Relaxed structures from a DFT study of W3O8 (Pbam)

They can include metastable forms and reference structures, such as a clean host or a free molecule. Learned potentials proposed many of the starting structures, and made any amorphous part.

A crystal (W3O8), relaxed in rev-vdW-DF2:
{"group": "Pbam", "cell": {"a": 10.429, "b": 14.088, "c": 3.801}, "sites": [["O", "4g", 0.0619, 0.1526, 0], ["O", "4g", 0.1118, 0.5124, 0], ["O", "4g", 0.1299, 0.6877, 0], ["O", "4g", 0.1374, 0.9687, 0], ["O", "4g", 0.1893, 0.3285, 0], ["O", "4h", 0.0267, 0.3836, 0.5], ["O", "4h", 0.1215, 0.8297, 0.5], ["O", "4h", 0.2254, 0.0911, 0.5], ["W", "4g", 0.0325, 0.3859, 0], ["W", "4g", 0.1211, 0.8336, 0], ["W", "4g", 0.2166, 0.0864, 0]]}
